Relaxed surfaces of Ta6CN2 (P312)

Miller indices refer to the conventional cell with roughly a = 5.3 Å, c = 4.9 Å. A slab's termination, or an adsorbate's site, needn't be the most stable one. Unless it was free, the lattice is the bulk crystal's, which may come from another functional.

A (10-10) slab (3 C, 6 N and 18 Ta atoms), relaxed in PBEsol with the first 9 atoms held:
27
Lattice="4.9069 0 0 0 5.2924 0 0 0 27.1261" pbc="T T F"
N 2.453 0 12.037
Ta 3.661 1.778 12.033
Ta 1.246 3.514 12.033
Ta 1.246 0.886 13.579
C 0 2.646 13.565
Ta 3.661 4.407 13.579
N 0 0 15.093
Ta 3.661 1.754 15.083
Ta 1.246 3.539 15.083
N 2.453 2.646 7.467
Ta 1.39 0.96 7.597
Ta 3.516 4.332 7.597
C 0 0 8.922
Ta 3.679 1.738 8.978
Ta 1.228 3.554 8.978
Ta 1.226 0.892 10.506
N 0 2.646 10.52
Ta 3.681 4.401 10.506
Ta 1.236 0.874 16.619
N 2.453 2.646 16.617
Ta 3.67 4.418 16.619
C 0 0 18.186
Ta 3.629 1.741 18.186
Ta 1.278 3.551 18.186
Ta 1.236 1.031 19.525
Ta 3.671 4.261 19.525
N 0 2.646 19.657

A (2-1-11) slab (10 C, 20 N and 60 Ta atoms), relaxed in PBEsol with the first 32 atoms held:
90
Lattice="7.2171 0 0 -2.7913 14.1618 0 0 0 26.5455" pbc="T T F"
Ta 5.084 1.772 11.132
Ta -0.198 4.113 11.116
Ta 1.73 6.476 11.138
Ta 3.688 8.853 11.132
Ta -1.593 11.194 11.116
Ta 0.334 13.557 11.138
N 5.549 5.327 12.108
N 4.153 12.408 12.108
Ta 0.198 1.802 13.079
Ta 2.151 4.183 13.085
Ta 4.074 6.535 13.1
Ta -1.198 8.883 13.079
Ta 0.755 11.264 13.085
Ta 2.678 13.616 13.1
C 5.277 1.595 13.273
N 1.94 6.316 13.273
C 3.881 8.676 13.273
N 0.545 13.397 13.273
Ta 3.139 1.37 13.445
Ta 1.743 8.451 13.445
Ta 5.066 3.733 13.467
Ta -0.193 6.11 13.461
Ta 3.67 10.814 13.467
Ta -1.588 13.191 13.461
N 1.668 2.584 14.437
N 0.272 9.665 14.437
Ta 5.487 1.44 15.414
Ta 0.193 3.792 15.429
Ta 2.138 6.14 15.408
Ta 4.092 8.521 15.414
Ta -1.203 10.873 15.429
Ta 0.742 13.221 15.408
N 0.284 3.723 7.67
C -1.394 7.082 8.387
C -2.782 14.135 8.42
N 3.904 4.715 8.457
Ta 6.052 4.917 8.461
N 2.502 11.774 8.459
Ta 2.122 0.094 8.572
Ta 4.161 2.636 8.649
Ta 0.711 7.245 8.602
Ta 2.746 9.696 8.597
Ta 4.636 11.991 8.564
Ta 1.76 4.511 8.746
Ta -0.207 2.123 8.769
Ta -1.619 9.192 8.821
Ta 0.384 11.594 8.815
Ta 3.757 6.789 8.891
Ta 2.356 13.858 8.894
N 3.638 0.956 9.765
N 2.25 8.046 9.776
Ta 2.122 2.203 10.747
Ta -1.236 6.931 10.74
Ta -2.621 14.005 10.748
Ta 4.063 4.587 10.758
Ta 0.737 9.277 10.768
Ta 2.675 11.654 10.762
N -0.006 1.987 10.914
C 1.922 4.342 10.911
N -1.399 9.078 10.919
C 0.529 11.417 10.924
N 5.293 3.575 15.628
C 0.001 5.915 15.62
N 3.895 10.648 15.634
C -1.39 13 15.633
Ta 1.216 0.988 15.784
Ta 3.15 3.327 15.798
Ta 5.076 5.707 15.778
Ta -0.173 8.062 15.788
Ta 1.76 10.394 15.805
Ta 3.693 12.78 15.8
N 3.569 6.947 16.768
N 2.187 14.036 16.781
Ta 3.449 1.112 17.65
Ta 5.44 3.387 17.726
Ta 0.214 5.796 17.727
Ta 2.045 8.182 17.656
Ta 4.072 10.465 17.781
Ta -1.208 12.881 17.798
Ta 6.499 0.732 17.938
Ta 5.113 7.741 17.918
Ta 1.65 12.357 17.924
Ta 1.187 3.003 17.98
Ta 3.073 5.301 17.982
N 1.373 0.864 18.075
C 3.329 3.202 18.139
N -0.019 7.911 18.099
Ta -0.248 10.057 18.085
C 1.919 10.266 18.146
N -1.678 11.273 18.875

A (10-11) slab (4 C, 8 N and 24 Ta atoms), relaxed in PBEsol with the first 16 atoms held:
36
Lattice="5.2924 0 0 2.6462 6.7145 0 0 0 27.7481" pbc="T T F"
Ta 4.424 1.956 11.371
C 0 0 11.64
Ta 3.539 4.768 11.898
N 2.646 2.836 12.198
Ta 1.76 0.901 12.5
N 5.292 5.672 12.756
Ta 6.16 3.721 13.019
Ta 7.046 6.589 13.599
Ta 3.532 2.666 14.149
Ta 4.424 5.542 14.72
C 5.292 3.586 14.989
Ta 0.892 1.639 15.248
N 2.646 6.422 15.547
Ta 7.053 4.487 15.85
N 2.646 2.543 16.106
Ta 3.514 0.592 16.369
Ta 0.901 2.236 7.653
C 2.668 3.143 8.141
Ta 6.983 5.052 8.215
Ta 3.459 1.2 8.684
N 5.248 5.973 8.762
Ta 4.366 4.041 9.099
N 5.249 2.085 9.455
Ta 0.869 0.099 9.619
Ta 1.732 2.984 10.275
Ta 6.185 5.779 10.823
Ta 4.395 3.474 16.929
Ta 3.562 6.271 17.459
Ta 1.776 2.452 18.122
C 2.687 0.459 18.299
Ta 6.233 5.219 18.656
N 5.33 3.277 18.987
Ta 4.487 1.329 19.083
Ta 3.617 4.215 19.51
N 2.661 6.103 19.539
Ta 1.737 0.315 20.098

A (20-21) slab (5 C, 10 N and 30 Ta atoms), relaxed in PBEsol with the first 15 atoms held:
45
Lattice="5.2924 0 0 2.6462 10.8313 0 0 0 24.9138" pbc="T T F"
Ta 1.76 1.123 10.927
Ta 3.539 9.06 11.235
Ta 4.424 6.223 11.603
N 5.292 10.185 11.771
Ta 3.532 3.311 11.949
N 2.646 7.315 12.117
Ta 4.4 0.487 12.289
C 5.292 4.446 12.463
Ta 6.16 8.411 12.625
Ta 1.76 5.569 13.003
Ta 0.892 2.675 13.311
Ta 4.424 10.669 13.679
N 2.646 3.799 13.848
Ta 3.532 7.757 14.025
N 5.292 0.93 14.194
N 0.381 1.202 7.706
Ta 6.867 8.155 7.674
Ta 6.232 5.215 7.956
N 5.209 9.206 7.987
Ta 1.758 2.471 8.249
C 2.632 6.356 8.171
Ta 3.536 10.296 8.489
Ta 4.324 7.471 8.844
Ta 3.45 4.689 9.259
Ta 4.494 1.815 9.4
N 5.266 5.734 9.703
Ta 6.163 9.714 9.858
N 2.687 2.878 10.061
Ta 1.726 6.87 10.238
C 5.276 0.012 10.356
Ta 6.156 3.955 10.562
Ta 4.403 4.931 14.339
C 5.307 8.878 14.559
Ta 3.519 2.017 14.685
Ta 7.068 9.985 15.107
Ta 6.226 7.111 15.439
Ta 1.827 4.269 15.787
N 2.63 8.219 16.043
Ta 0.89 1.393 16.086
Ta 4.325 9.447 16.341
N 5.376 5.338 16.366
Ta 3.639 6.462 16.548
C 2.614 2.482 16.755
Ta 4.422 3.545 16.889
Ta 3.607 0.714 17.239

A (2-1-12) slab (6 C, 12 N and 36 Ta atoms), relaxed in PBEsol:
54
Lattice="7.2171 0 0 0 9.1667 0 0 0 24.5427" pbc="T T F"
N 1.962 1.527 7.631
C 1.966 4.566 7.564
Ta 0.497 6.116 7.642
Ta 0.489 9.147 7.646
Ta 0.441 3.029 7.652
N 5.588 3.069 7.803
Ta 3.478 3.053 8.102
Ta 3.367 6.02 8.249
Ta 3.354 0.094 8.267
Ta 5.665 1.488 9.204
Ta 5.687 4.63 9.197
Ta 5.721 7.636 9.252
C 7.2 0 9.632
N 7.21 6.123 9.628
N 3.601 7.642 9.585
Ta 1.463 1.555 9.873
Ta 1.456 4.555 9.854
Ta 1.49 7.641 9.906
Ta 3.782 3.06 11.002
Ta 3.774 6.123 11.101
Ta 3.772 9.165 11.104
N 5.27 1.531 11.32
C 5.274 4.587 11.32
N 1.672 3.059 11.365
Ta 6.754 3.053 11.649
Ta 6.771 0.012 11.696
Ta 6.779 6.107 11.684
Ta 1.842 4.595 12.846
Ta 1.834 1.523 12.859
Ta 1.859 7.636 12.894
C 3.338 0.003 13.223
N 3.343 6.114 13.223
N 6.941 7.642 13.178
Ta 4.839 1.54 13.441
Ta 4.84 4.582 13.438
Ta 4.831 7.643 13.541
Ta 7.122 3.058 14.637
Ta 7.149 6.138 14.67
Ta 7.157 9.138 14.689
N 1.403 1.54 14.915
C 1.412 4.583 14.911
N 5.012 3.058 14.958
Ta 2.926 0.046 15.346
Ta 2.892 3.053 15.291
Ta 2.948 6.072 15.338
Ta 5.245 1.436 16.294
Ta 5.259 4.677 16.276
Ta 5.135 7.637 16.441
N 3.025 7.653 16.74
Ta 0.898 1.532 16.901
Ta 0.907 4.564 16.897
N 6.651 6.111 16.912
Ta 0.955 7.612 16.89
C 6.647 9.15 16.978

A (11-22) slab (6 C, 12 N and 36 Ta atoms), relaxed in PBEsol:
54
Lattice="7.2171 0 0 0 9.1667 0 0 0 24.4862" pbc="T T F"
N 0.337 1.552 7.597
Ta 6.221 6.124 7.617
Ta 6 9.113 7.624
Ta 5.973 3.037 7.686
C 3.931 9.091 7.737
N 3.935 3.119 7.802
Ta 1.815 0.072 8.15
Ta 1.867 3.011 8.099
Ta 1.6 6.119 8.119
Ta 4.023 1.517 9.198
Ta 4.066 4.624 9.236
Ta 4.052 7.605 9.23
C 1.934 4.594 9.531
N 1.932 7.636 9.544
N 5.57 6.115 9.59
Ta 7.054 1.528 9.846
Ta 7.013 4.561 9.852
Ta 7.013 7.662 9.864
Ta 2.148 3.08 11.048
Ta 2.115 6.115 11.07
Ta 2.147 9.134 11.067
N 3.614 1.525 11.3
C 0.01 0.005 11.373
N 0.013 3.054 11.356
Ta 5.085 3.061 11.584
Ta 5.041 6.125 11.638
Ta 5.078 9.159 11.607
Ta 0.235 1.541 12.849
Ta 0.199 4.575 12.879
Ta 0.192 7.644 12.903
C 5.266 4.588 13.113
N 5.263 7.637 13.13
N 1.663 6.109 13.186
Ta 3.161 1.531 13.416
Ta 3.129 4.551 13.419
Ta 3.129 7.663 13.439
Ta 5.481 3.079 14.623
Ta 5.44 6.111 14.64
Ta 5.481 9.144 14.634
N 6.924 1.531 14.897
N 3.345 3.053 14.942
C 3.343 0.011 14.955
Ta 1.21 0.04 15.25
Ta 1.224 3.022 15.257
Ta 1.253 6.101 15.288
Ta 3.462 4.655 16.337
Ta 3.676 1.536 16.367
Ta 3.41 7.594 16.388
C 1.346 4.508 16.749
N 1.341 7.703 16.684
Ta 6.521 7.621 16.8
Ta 6.272 1.541 16.869
Ta 6.494 4.53 16.862
N 4.94 6.136 16.889

A (21-30) slab (12 C, 24 N and 72 Ta atoms), relaxed in PBEsol with the first 42 atoms held:
108
Lattice="4.9069 0 0 0 28.0048 0 0 0 25.2941" pbc="T T F"
Ta 1.246 0.346 10.908
C 0 5.001 10.915
Ta 3.661 9.683 10.916
Ta 1.246 14.349 10.908
C 0 19.003 10.915
Ta 3.661 23.685 10.916
N 0 2 11.492
Ta 3.661 6.66 11.504
Ta 1.246 11.323 11.484
N 0 16.003 11.492
Ta 3.661 20.662 11.504
Ta 1.246 25.326 11.484
Ta 3.661 3.661 12.057
Ta 1.246 8.334 12.084
N 2.453 13.002 12.07
Ta 3.661 17.663 12.057
Ta 1.246 22.336 12.084
N 2.453 27.005 12.07
Ta 3.661 0.681 12.648
Ta 1.246 5.347 12.641
C 0 10.002 12.647
Ta 3.661 14.684 12.648
Ta 1.246 19.35 12.641
C 0 24.004 12.647
Ta 1.246 2.322 13.216
N 0 7.001 13.224
Ta 3.661 11.661 13.237
Ta 1.246 16.324 13.216
N 0 21.004 13.224
Ta 3.661 25.663 13.237
N 2.453 4.001 13.802
Ta 3.661 8.662 13.789
Ta 1.246 13.334 13.816
N 2.453 18.003 13.802
Ta 3.661 22.664 13.789
Ta 1.246 27.337 13.816
C 0 1 14.379
Ta 3.661 5.682 14.38
Ta 1.246 10.348 14.373
C 0 15.003 14.379
Ta 3.661 19.684 14.38
Ta 1.246 24.351 14.373
C 4.764 9.079 7.581
Ta 3.636 13.586 7.583
Ta 3.639 27.517 7.584
N 4.685 5.914 8.145
Ta 3.705 10.711 8.112
Ta 1.451 1.298 8.165
Ta 1.445 15.348 8.17
N 4.696 20.016 8.154
Ta 3.627 24.649 8.161
N 2.454 3.009 8.623
Ta 3.806 7.612 8.58
N 2.467 17.048 8.623
Ta 1.37 12.384 8.652
Ta 3.794 21.687 8.7
Ta 1.367 26.324 8.657
Ta 1.247 9.372 9.115
C 0.042 14.027 9.135
C 0.049 27.993 9.13
Ta 3.642 4.616 9.187
Ta 3.653 18.665 9.171
Ta 1.222 23.347 9.218
Ta 3.692 1.639 9.746
Ta 1.172 6.358 9.722
N 0.037 11.019 9.738
Ta 1.211 20.337 9.678
N 0.021 25.002 9.748
Ta 3.691 15.67 9.752
Ta 1.24 3.34 10.344
N 2.45 7.99 10.269
Ta 1.243 17.358 10.348
N 2.434 21.996 10.311
Ta 3.719 12.696 10.382
Ta 3.724 26.679 10.386
Ta 1.265 7.318 14.938
Ta 1.267 21.316 14.942
Ta 3.631 2.644 14.983
N 4.889 12.014 14.956
Ta 3.628 16.632 14.983
N 4.87 26.017 14.969
Ta 1.269 4.334 15.577
N 2.464 9.028 15.552
Ta 3.618 13.666 15.58
Ta 1.275 18.322 15.575
N 2.479 23.023 15.553
Ta 3.593 27.698 15.589
Ta 1.187 1.43 16.121
C 0.018 6.026 16.129
Ta 3.653 10.693 16.076
Ta 1.2 15.408 16.122
C 0.028 20.008 16.125
Ta 3.64 24.727 16.168
Ta 1.303 12.335 16.597
Ta 1.19 26.359 16.643
N 4.868 3.028 16.667
Ta 3.661 7.693 16.676
N 4.875 17.008 16.665
Ta 3.677 21.674 16.666
N 2.233 0.027 17.084
Ta 3.711 4.657 17.086
Ta 1.081 9.338 17.089
N 2.224 14.006 17.109
Ta 3.714 18.639 17.074
Ta 1.118 23.302 17.183
Ta 1.339 6.545 17.681
Ta 1.357 20.492 17.683
C 0.108 24.962 17.718
